Relaxed surfaces of Nd7VO4Se8 (Pbam)

Miller indices refer to the conventional cell with roughly a = 14.3 Å, b = 15.6 Å, c = 4.0 Å. A slab's termination, or an adsorbate's site, needn't be the most stable one. Unless it was free, the lattice is the bulk crystal's, which may come from another functional.

A (221) slab (56 Nd, 32 O, 64 Se and 8 V atoms, net moment 16 μB), relaxed in r2SCAN with the first 74 atoms held:
160
Lattice="16.5493 0 0 3.9343 17.233 0 0 0 29.4915" pbc="T T F"
Nd 10.922 15.44 12.03
O 5.745 11.371 12.104
Se 8.774 12.849 12.088
Nd 10.831 10.478 12.284
Se 17.401 12.811 12.286
Se 16.557 8.66 12.442
O 3.151 9.992 12.43
Se 5.218 1.612 12.473
Se 15.082 5.123 12.487
Nd 9.968 6.592 12.547
Se 7.159 5.001 12.647
Se 8.282 9.087 12.633
O 13.177 2.498 12.677
Nd 13.516 7.739 12.7
Nd 7.374 16.317 12.784
Nd 4.34 4.297 13.138
V 12.615 4.297 13.138
V 6.307 12.913 13.138
Nd 14.582 12.913 13.138
Nd 5.241 9.509 13.492
Nd 11.714 0.854 13.577
Se 1.521 3.592 13.63
O 12.053 6.095 13.6
Se 4.333 16.739 13.644
Nd 15.262 2.001 13.73
Se 10.148 3.47 13.79
Se 3.462 6.981 13.804
O 9.464 15.834 13.847
Se 12.607 17.166 13.835
Se 11.763 13.015 13.991
Nd 18.334 15.348 13.993
Nd 18.243 10.387 14.247
Se 3.841 12.977 14.189
O 6.87 14.455 14.173
Nd 17.138 6.555 14.386
O 13.804 0.383 14.645
Se 15.46 15.197 14.699
O 9.459 6.77 14.847
Se 11.737 9.189 14.793
Nd 6.125 0.598 15.105
Nd 8.954 14 15.245
O 3.778 9.931 15.318
Se 6.807 11.409 15.302
Nd 8.863 9.038 15.498
Se 15.434 11.371 15.501
O 17.733 8.552 15.645
Se 3.251 0.172 15.688
Se 13.115 3.683 15.701
Se 14.59 7.22 15.657
Nd 8.001 5.152 15.761
Se 6.315 7.647 15.848
O 11.21 1.058 15.891
Se 5.192 3.561 15.862
Nd 11.548 6.299 15.914
Nd 5.407 14.877 15.999
Nd 2.373 2.857 16.353
V 10.648 2.857 16.353
V 4.34 11.473 16.353
Nd 12.615 11.473 16.353
Nd 3.274 8.069 16.707
Se 16.103 2.152 16.844
O 10.086 4.655 16.815
Nd 13.682 16.647 16.792
Nd 13.295 0.561 16.945
Se 18.915 15.299 16.858
Se 8.181 2.03 17.005
Se 1.495 5.541 17.018
Se 10.64 15.726 17.05
O 7.496 14.394 17.061
Se 9.796 11.575 17.206
Nd 16.367 13.908 17.208
Se 18.423 11.537 17.404
O 4.903 13.015 17.388
Nd 16.276 8.947 17.461
Se 7.863 15.597 7.893
Nd 4.304 9.738 8.08
Se 15.739 11.955 8.167
Nd 5.627 13.687 8.329
O 13.386 9.515 8.598
Se 6.854 2.887 8.991
O 5.051 11.491 9.033
Nd 13.041 11.685 9.023
Se 19.403 14.394 8.971
O 7.473 12.731 9.142
Se 18.471 10.052 9.218
Se 16.878 6.458 9.347
Se 10.283 10.699 9.4
Se 9.049 6.813 9.515
Nd 11.794 8.05 9.485
O 15.046 3.869 9.59
Nd 15.408 9.06 9.564
Nd 5.25 0.518 9.677
Nd 16.553 14.112 9.853
Nd 6.584 5.507 9.959
V 8.087 14.337 10.005
V 14.559 5.565 10.107
Se 2.245 1.115 10.179
Se 5.426 8.366 10.168
O 13.944 7.435 10.361
Nd 7.292 10.872 10.356
Nd 13.511 2.291 10.477
Se 3.558 5.099 10.459
Se 10.815 1.179 10.558
Se 12.096 4.895 10.574
O 11.158 17.197 10.646
Nd 17.157 3.554 10.674
Se 13.679 14.232 10.652
Nd 20.365 16.866 10.816
O 8.805 15.798 10.988
Nd 2.515 7.827 11.12
Nd 3.596 11.838 11.136
Se 5.718 14.457 11.091
Nd 8.235 1.83 11.419
O 15.732 1.796 11.383
Se 17.505 16.533 11.4
Se 13.744 10.583 11.617
O 11.429 8.254 11.693
O 15.768 16.132 17.798
Se 13.453 13.803 17.875
Nd 15.028 5.323 18.073
O 7.531 5.357 18.108
Se 9.692 7.853 18.091
Se 4.93 9.93 18.401
Nd 7.052 12.549 18.355
Nd 8.132 16.559 18.371
O 18.392 8.588 18.504
Nd 6.832 7.52 18.675
Nd 6.106 3.599 18.817
O 16.039 7.189 18.845
Se 13.518 10.154 18.839
Se 11.167 2.258 18.918
Se 12.447 5.974 18.933
Se 3.156 2.054 19.033
Nd 9.752 4.862 19.015
Nd 3.356 13.514 19.136
O 13.253 16.951 19.131
Se 4.469 6.038 19.313
Se 5.222 16.02 19.323
V 8.704 1.588 19.385
Nd 16.679 1.646 19.533
V 2.561 10.049 19.487
Nd 10.644 10.274 19.638
Nd 18.012 6.635 19.815
O 8.217 3.284 19.902
Nd 11.79 15.326 19.927
Se 14.214 0.341 19.976
Nd 15.403 16.337 20.006
Se 6.385 0.695 20.144
Se 16.914 13.687 20.091
O 3.175 11.655 20.349
Se 8.726 14.334 20.273
Se 16.409 4.266 20.5
Se 7.794 9.992 20.521
Nd 14.156 12.701 20.468
O 5.597 12.895 20.459
O 13.811 14.871 20.893
Nd 5.02 10.699 21.162
Se 11.458 12.431 21.324
Nd 6.344 14.648 21.411
Se 2.785 8.789 21.598

A (311) slab (56 Nd, 32 O, 64 Se and 8 V atoms, net moment 18 μB), relaxed in r2SCAN with the first 66 atoms held:
160
Lattice="16.2365 0 0 -3.0076 18.607 0 0 0 28.9004" pbc="T T F"
O -1.648 15.221 12.036
Se 7.642 15.586 12.127
Nd 11.434 3.841 12.182
O 12.997 17.708 12.174
Nd 10.861 0.156 12.301
Se 0.025 12.258 12.311
Nd 1.239 9.312 12.421
Se 12.3 6.917 12.655
Se 8.249 1.753 12.824
Se 3.534 16.358 12.825
Nd 5.612 0.546 12.933
Nd 7.602 4.642 12.949
Nd 12.226 9.849 12.933
Nd 5.402 13.725 12.897
Nd 0.615 15.057 12.917
Se 4.683 3.341 13.04
Nd 2.815 5.974 12.968
Se -0.032 17.946 13.041
Se 12.153 12.782 13.211
Nd 6.977 10.387 13.444
Nd 0.363 0.936 13.564
Se 8.191 7.441 13.554
O 11.456 1.991 13.691
Se 0.574 4.113 13.738
Nd 13.019 15.858 13.683
O 9.865 4.478 13.829
Nd -1.018 6.559 13.909
O 1.245 7.454 13.93
Se 10.25 17.757 13.909
Se 4.581 8.607 14.098
Se -1.373 9.495 14.092
O 5.38 11.867 14.398
V 13.229 1.777 14.45
O 1.834 10.294 14.503
V 3.607 11.081 14.45
Se 8.587 12.666 14.809
Se 2.633 13.555 14.803
Se 13.201 4.404 14.991
O 5.969 14.707 14.97
Nd 8.232 15.602 14.991
O -2.651 17.683 15.071
O 15.002 1.564 15.209
Nd 10.432 6.304 15.217
Se 6.64 18.049 15.162
Nd 9.858 2.618 15.336
Se -0.977 14.721 15.346
Nd 0.236 11.774 15.456
Se 11.297 9.379 15.69
Se 5.539 0.214 15.86
Se 7.246 4.215 15.859
Nd 4.399 16.187 15.932
Nd 4.609 3.008 15.968
Nd 6.599 7.104 15.983
Nd 1.812 8.436 16.003
Nd 11.224 12.312 15.968
Nd -0.388 17.52 15.952
Se 1.973 1.801 16.076
Se 3.68 5.803 16.075
Se 11.151 15.245 16.245
Nd 5.975 12.849 16.479
Nd 15.597 3.398 16.599
Se 7.189 9.903 16.589
O 10.454 4.453 16.726
Nd 12.016 18.32 16.718
Se -0.428 6.575 16.773
O 8.862 6.94 16.864
O 8.962 18.474 8.034
O 3.234 4.943 8.511
Se 10.465 7.614 8.61
Se 4.139 9.283 8.882
Se 1.816 9.894 8.936
Nd 10.088 10.41 8.979
Se 8.827 13.074 8.992
Se 11.986 18.084 9.014
O 7.945 9.734 9.121
Nd 9.098 16.655 9.16
Nd 12.722 1.413 9.309
O -2.215 15.062 9.295
Nd 2.494 6.732 9.456
Se 13.416 4.442 9.558
Se 4.629 13.853 9.734
Se 6.255 17.785 9.66
Nd 12.976 7.271 9.894
Nd 6.506 11.323 9.928
Se 1.044 15.338 9.914
Se 5.8 0.919 9.99
Nd 8.668 1.976 10.012
Nd 3.697 3.515 10.036
Nd 3.677 16.62 10.006
Se 12.981 10.337 10.097
Nd 2.05 12.648 10.052
Nd -1.814 16.905 10.36
Se 1.501 1.684 10.461
Se 9.014 4.819 10.452
Nd 7.987 7.895 10.454
Nd 13.768 13.532 10.705
O 10.858 2.002 10.765
O 9.436 18.188 10.803
Nd -0.053 4.023 10.9
Se -0.386 7.108 10.852
O 2.151 4.998 11.014
Se 5.452 6.242 11.004
Se 11.216 15.311 11.188
O 6.346 9.414 11.378
V 11.287 17.908 11.377
O 2.821 7.865 11.536
V 4.575 8.681 11.478
Se 9.569 10.169 11.835
Se 3.645 11.143 11.926
Nd 9.281 13.203 11.894
Se 14.215 2.006 12.049
O 6.97 12.244 11.962
Se 12.24 1.627 16.923
Nd 14.235 9.008 17.001
O 0.233 9.912 16.978
Se 3.522 11.082 17.06
Se 13.854 11.958 17.075
O 4.36 14.345 17.403
V 12.213 4.249 17.456
O 0.798 12.758 17.49
V 2.546 13.537 17.48
Se 1.588 16.015 17.818
Se 12.308 6.862 17.975
Se 7.669 15.136 17.986
O 5.094 17.127 18.006
Nd 7.304 18.137 17.973
O 14.019 4.051 18.142
Nd 9.557 8.756 18.056
O 15.61 1.605 18.185
Nd 8.861 5.122 18.355
Nd -0.872 14.205 18.422
Se 8.662 1.861 18.488
Se -1.837 17.33 18.489
Nd 3.495 18.598 18.729
Se 10.455 11.732 18.802
Nd 1.611 1.537 18.86
Se 4.487 2.581 18.929
Nd 3.657 5.641 18.892
Nd 5.279 9.713 18.879
Se 6.313 6.866 19.021
Nd 0.736 10.89 18.998
Nd 10.485 14.908 18.993
Se 1.111 4.355 19.238
Se 2.661 8.334 19.216
Nd 4.998 15.121 19.389
Se 10.05 17.761 19.362
Nd 13.821 2.242 19.616
O 9.574 7.086 19.628
Se 6.082 12.259 19.642
Nd 14.766 5.632 19.651
O -0.822 12.351 19.753
Se 11.262 4.021 19.897
Se 14.668 9.02 19.942
Nd 13.309 11.665 19.933
Se 2.506 13.46 20.098
V 11.196 6.453 20.177
Se 12.943 14.465 20.339
V 2.022 15.869 20.295
O 3.541 16.892 20.336
O 14.496 3.872 20.851

A (101) slab (42 Nd, 24 O, 48 Se and 6 V atoms, net moment 12 μB), relaxed in r2SCAN with the first 48 atoms held:
120
Lattice="15.0015 0 0 0 15.7273 0 0 0 27.9039" pbc="T T F"
Se 8.052 12.029 11.646
O 0.769 4.908 11.707
Nd 8.793 1.853 11.853
Nd 1.426 2.571 11.89
Nd 2.277 10.435 12.128
Nd 9.911 9.716 12.165
O 2.934 12.772 12.311
Se 10.653 4.166 12.372
Se 3.306 7.422 12.415
Se 3.694 0.488 12.524
Se 11.863 13.005 12.71
O 12.211 9.694 12.807
Nd 12.831 0 12.98
Nd 5.422 2.962 13.006
V 12.831 7.864 12.98
Nd 5.239 12.765 12.955
O 13.452 6.033 13.154
Se 13.8 2.722 13.251
Se 6.967 15.239 13.437
Se 7.356 8.305 13.546
O 7.727 2.956 13.65
Se 0.009 11.561 13.589
Nd 8.384 5.292 13.833
Nd 0.75 6.011 13.796
Nd 9.235 13.156 14.071
Nd 1.868 13.875 14.108
Se 2.609 3.698 14.315
O 9.892 10.819 14.254
Se 10.264 0.442 14.358
Se 10.653 7.375 14.466
Se 3.82 10.586 14.653
O 4.168 13.897 14.75
V 4.788 0 14.923
Nd 12.381 4.901 14.949
Nd 4.788 7.864 14.923
Nd 12.197 10.826 14.898
O 5.408 1.83 15.097
Se 5.757 5.141 15.194
Se 13.925 8.352 15.38
Se 6.967 12.029 15.532
Se 14.314 15.286 15.489
O 14.686 4.908 15.593
Nd 7.708 1.853 15.739
Nd 0.341 2.571 15.776
Nd 1.192 10.435 16.014
Nd 8.826 9.716 16.051
O 1.849 12.772 16.197
Se 9.568 4.166 16.258
Se 8.933 11.992 7.792
Nd 3.495 10.614 8.347
Se 3.926 7.706 8.52
Nd 10.752 9.878 8.525
O 4.276 12.65 8.49
Se 12.881 13.054 8.7
Se 4.771 0.278 8.798
O 13.063 9.481 8.92
Nd 6.454 13.072 9.136
Nd 13.782 0.037 9.245
Se 14.745 2.726 9.313
Nd 6.321 2.758 9.329
O 14.675 6.314 9.408
Se 8.488 8.154 9.481
V 13.743 7.948 9.577
Se 1.183 11.481 9.582
O 8.532 3.218 9.702
Se 8.126 15.4 9.794
Nd 9.295 5.236 10.06
Nd 1.878 6.084 10.062
Nd 10.314 13.337 10.051
Nd 3.08 13.838 10.232
Se 3.665 3.749 10.341
O 10.96 10.862 10.424
Se 11.405 0.538 10.51
Se 11.662 7.191 10.593
Nd 5.828 7.887 10.735
Se 4.975 10.614 10.775
Nd 13.291 10.987 10.933
Nd 13.584 4.863 11.01
O 5.283 13.855 10.97
V 5.864 15.692 11.074
O 6.472 1.831 11.29
Se 6.749 5.199 11.308
Se 0.42 15.239 11.486
Se 14.999 8.461 11.662
Se 2.621 0.597 16.242
Se 2.198 7.375 16.418
O 11.148 9.695 16.613
Se 10.871 13.063 16.596
V 11.756 7.829 16.83
O 12.336 5.992 16.933
Nd 4.035 12.726 16.893
Nd 4.329 3.124 16.971
Se 12.644 2.751 17.129
Nd 11.791 0.023 17.169
Se 5.957 15.055 17.311
Se 6.214 8.402 17.394
O 6.66 2.998 17.48
Se 13.955 11.612 17.563
Nd 14.54 5.974 17.671
Nd 8.324 13.1 17.844
Nd 0.74 13.948 17.842
Nd 7.306 5.473 17.853
Se 9.494 7.536 18.11
O 9.088 11.082 18.202
V 3.877 0.084 18.327
Se 1.435 3.617 18.321
Se 9.132 0.291 18.423
O 2.945 14.178 18.496
Se 2.875 10.59 18.591
Nd 11.298 10.621 18.575
Nd 3.838 7.901 18.659
Nd 11.166 5.208 18.767
O 4.556 1.617 18.984
Se 12.848 8.142 19.106
Se 4.738 5.19 19.204
Nd 6.868 2.015 19.379
O 13.343 4.786 19.413
Se 13.694 15.57 19.384
Nd 14.124 2.751 19.557
Se 8.687 4.128 20.112

A (010) slab (14 Nd, 8 O, 16 Se and 2 V atoms, net moment 4 μB), relaxed in RPBE:
40
Lattice="4.0864 0 0 0 14.6129 0 0 0 31.036" pbc="T T F"
Se 0 9.469 7.741
Se 0 13.348 8.55
O 2.043 5.027 8.669
Nd 2.043 7.375 8.738
Nd 2.043 11.359 9.061
Nd 0 4.436 9.688
O 0 6.761 9.79
Se 2.043 2.15 10.875
Se 2.043 9.04 11.207
Nd 0 14.562 11.173
V 0 7.311 11.694
Se 2.043 12.495 11.94
Se 2.043 5.618 12.123
O 0 7.944 13.533
Nd 0 10.353 13.514
Se 0 0.939 14.087
Nd 2.043 3.126 14.056
O 2.043 9.783 14.633
Nd 2.043 7.371 14.689
Se 0 4.952 15.222
Se 0 12.258 15.814
Nd 2.043 0.065 16.347
O 2.043 2.477 16.403
Se 0 8.245 16.949
Nd 2.043 10.433 16.98
O 0 0.637 17.503
Nd 0 3.046 17.522
Se 2.043 12.924 18.913
Se 2.043 5.188 19.096
V 0 0.004 19.343
Se 2.043 1.733 19.829
Nd 0 7.256 19.863
Se 2.043 9.456 20.161
O 0 14.068 21.246
Nd 0 11.743 21.348
Nd 2.043 4.053 21.975
Nd 2.043 0.069 22.298
O 2.043 12.334 22.367
Se 0 6.042 22.486
Se 0 2.163 23.295

A (010) slab with C added as an adsorbate (1 C, 28 Nd, 16 O, 32 Se and 4 V atoms, net moment 6 μB), relaxed in RPBE with the first 62 atoms held:
81
Lattice="8.1728 0 0 0 14.6129 0 0 0 31.036" pbc="T T F"
Se 0 9.469 6.491
Se 4.086 9.469 6.491
Se 0 13.348 7.3
Se 4.086 13.348 7.3
O 2.043 5.027 7.419
O 6.13 5.027 7.419
Nd 2.043 7.375 7.488
Nd 6.13 7.375 7.488
Nd 2.043 11.359 7.811
Nd 6.13 11.359 7.811
Nd 0 4.436 8.438
Nd 4.086 4.436 8.438
O 0 6.761 8.54
O 4.086 6.761 8.54
Se 2.043 2.15 9.625
Se 6.13 2.15 9.625
Nd 0 14.562 9.923
Nd 4.086 14.562 9.923
Se 2.043 9.04 9.957
Se 6.13 9.04 9.957
V 0 7.311 10.444
V 4.086 7.311 10.444
Se 2.043 12.495 10.69
Se 6.13 12.495 10.69
Se 2.043 5.618 10.873
Se 6.13 5.618 10.873
O 0 7.944 12.283
O 4.086 7.944 12.283
Nd 0 10.353 12.264
Nd 4.086 10.353 12.264
Se 0 0.939 12.837
Se 4.086 0.939 12.837
Nd 2.043 3.126 12.806
Nd 6.13 3.126 12.806
Nd 2.043 7.371 13.439
Nd 6.13 7.371 13.439
O 2.043 9.783 13.383
O 6.13 9.783 13.383
Se 0 4.952 13.972
Se 4.086 4.952 13.972
Se 0 12.258 14.564
Se 4.086 12.258 14.564
Nd 2.043 0.065 15.097
Nd 6.13 0.065 15.097
O 2.043 2.477 15.153
O 6.13 2.477 15.153
Se 0 8.245 15.699
Se 4.086 8.245 15.699
Nd 2.043 10.433 15.73
Nd 6.13 10.433 15.73
O 0 0.637 16.253
O 4.086 0.637 16.253
Nd 0 3.046 16.272
Nd 4.086 3.046 16.272
Se 2.043 12.924 17.663
Se 6.13 12.924 17.663
Se 2.043 5.188 17.846
Se 6.13 5.188 17.846
V 0 0.004 18.093
V 4.086 0.004 18.093
Nd 0 7.256 18.613
Nd 4.086 7.256 18.613
Se 2.041 1.728 18.575
Se 6.132 1.728 18.575
Se 2.041 9.453 18.902
Se 6.131 9.453 18.902
O 0 14.102 20.006
O 4.086 14.07 20.007
Nd 4.086 11.749 20.085
Nd 0 11.758 20.091
Nd 2.012 4.039 20.689
Nd 6.161 4.039 20.689
Nd 2.035 0.063 21.068
Nd 6.138 0.063 21.068
O 2.043 12.333 21.098
O 6.13 12.333 21.098
Se 0 6.046 21.247
Se 4.086 6.017 21.216
C 0 2.384 21.584
Se 4.086 2.187 22.032
Se 0 1.334 23.123

A (010) slab with C added as an adsorbate (1 C, 28 Nd, 16 O, 32 Se and 4 V atoms, net moment 6.2 μB), relaxed in RPBE with the first 62 atoms held:
81
Lattice="8.1728 0 0 0 14.6129 0 0 0 31.036" pbc="T T F"
Se 0 9.469 6.491
Se 4.086 9.469 6.491
Se 0 13.348 7.3
Se 4.086 13.348 7.3
O 2.043 5.027 7.419
O 6.13 5.027 7.419
Nd 2.043 7.375 7.488
Nd 6.13 7.375 7.488
Nd 2.043 11.359 7.811
Nd 6.13 11.359 7.811
Nd 0 4.436 8.438
Nd 4.086 4.436 8.438
O 0 6.761 8.54
O 4.086 6.761 8.54
Se 2.043 2.15 9.625
Se 6.13 2.15 9.625
Nd 0 14.562 9.923
Nd 4.086 14.562 9.923
Se 2.043 9.04 9.957
Se 6.13 9.04 9.957
V 0 7.311 10.444
V 4.086 7.311 10.444
Se 2.043 12.495 10.69
Se 6.13 12.495 10.69
Se 2.043 5.618 10.873
Se 6.13 5.618 10.873
O 0 7.944 12.283
O 4.086 7.944 12.283
Nd 0 10.353 12.264
Nd 4.086 10.353 12.264
Se 0 0.939 12.837
Se 4.086 0.939 12.837
Nd 2.043 3.126 12.806
Nd 6.13 3.126 12.806
Nd 2.043 7.371 13.439
Nd 6.13 7.371 13.439
O 2.043 9.783 13.383
O 6.13 9.783 13.383
Se 0 4.952 13.972
Se 4.086 4.952 13.972
Se 0 12.258 14.564
Se 4.086 12.258 14.564
Nd 2.043 0.065 15.097
Nd 6.13 0.065 15.097
O 2.043 2.477 15.153
O 6.13 2.477 15.153
Se 0 8.245 15.699
Se 4.086 8.245 15.699
Nd 2.043 10.433 15.73
Nd 6.13 10.433 15.73
O 0 0.637 16.253
O 4.086 0.637 16.253
Nd 0 3.046 16.272
Nd 4.086 3.046 16.272
Se 2.043 12.924 17.663
Se 6.13 12.924 17.663
Se 2.043 5.188 17.846
Se 6.13 5.188 17.846
V 0 0.004 18.093
V 4.086 0.004 18.093
Nd 0 7.256 18.613
Nd 4.086 7.256 18.613
Se 2.041 1.727 18.572
Se 6.131 1.746 18.583
Se 2.04 9.448 18.915
Se 6.113 9.476 18.859
O 0.003 14.077 20.011
O 4.086 14.069 20.003
Nd 4.088 11.747 20.091
Nd 8.172 11.754 20.094
Nd 2.005 4.036 20.664
Nd 6.165 4.082 20.708
C 0.081 5.631 20.764
Nd 2.051 0.071 21.049
Nd 6.125 0.075 21.044
O 2.045 12.337 21.118
O 6.129 12.333 21.116
Se 4.045 6.036 21.239
Se 7.674 7.056 21.735
Se 4.102 2.17 22.033
Se 8.169 2.196 22.056

A (010) slab (28 Nd, 16 O, 32 Se and 4 V atoms, net moment 8 μB), relaxed in RPBE with the first 62 atoms held:
80
Lattice="8.1728 0 0 0 14.6129 0 0 0 31.036" pbc="T T F"
Se 0 9.469 6.491
Se 4.086 9.469 6.491
Se 0 13.348 7.3
Se 4.086 13.348 7.3
O 2.043 5.027 7.419
O 6.13 5.027 7.419
Nd 2.043 7.375 7.488
Nd 6.13 7.375 7.488
Nd 2.043 11.359 7.811
Nd 6.13 11.359 7.811
Nd 0 4.436 8.438
Nd 4.086 4.436 8.438
O 0 6.761 8.54
O 4.086 6.761 8.54
Se 2.043 2.15 9.625
Se 6.13 2.15 9.625
Nd 0 14.562 9.923
Nd 4.086 14.562 9.923
Se 2.043 9.04 9.957
Se 6.13 9.04 9.957
V 0 7.311 10.444
V 4.086 7.311 10.444
Se 2.043 12.495 10.69
Se 6.13 12.495 10.69
Se 2.043 5.618 10.873
Se 6.13 5.618 10.873
O 0 7.944 12.283
O 4.086 7.944 12.283
Nd 0 10.353 12.264
Nd 4.086 10.353 12.264
Se 0 0.939 12.837
Se 4.086 0.939 12.837
Nd 2.043 3.126 12.806
Nd 6.13 3.126 12.806
Nd 2.043 7.371 13.439
Nd 6.13 7.371 13.439
O 2.043 9.783 13.383
O 6.13 9.783 13.383
Se 0 4.952 13.972
Se 4.086 4.952 13.972
Se 0 12.258 14.564
Se 4.086 12.258 14.564
Nd 2.043 0.065 15.097
Nd 6.13 0.065 15.097
O 2.043 2.477 15.153
O 6.13 2.477 15.153
Se 0 8.245 15.699
Se 4.086 8.245 15.699
Nd 2.043 10.433 15.73
Nd 6.13 10.433 15.73
O 0 0.637 16.253
O 4.086 0.637 16.253
Nd 0 3.046 16.272
Nd 4.086 3.046 16.272
Se 2.043 12.924 17.663
Se 6.13 12.924 17.663
Se 2.043 5.188 17.846
Se 6.13 5.188 17.846
V 0 0.004 18.093
V 4.086 0.004 18.093
Nd 0 7.256 18.613
Nd 4.086 7.256 18.613
Se 2.043 1.735 18.579
Se 6.13 1.735 18.579
Se 2.043 9.456 18.906
Se 6.13 9.456 18.906
O 0 14.064 19.995
O 4.086 14.064 19.995
Nd 0 11.74 20.093
Nd 4.086 11.74 20.091
Nd 2.044 4.053 20.726
Nd 6.129 4.053 20.726
Nd 2.043 0.067 21.047
Nd 6.13 0.067 21.047
O 2.044 12.331 21.107
O 6.129 12.331 21.107
Se 0 6.041 21.237
Se 4.086 6.042 21.236
Se 0 2.159 22.047
Se 4.086 2.16 22.047
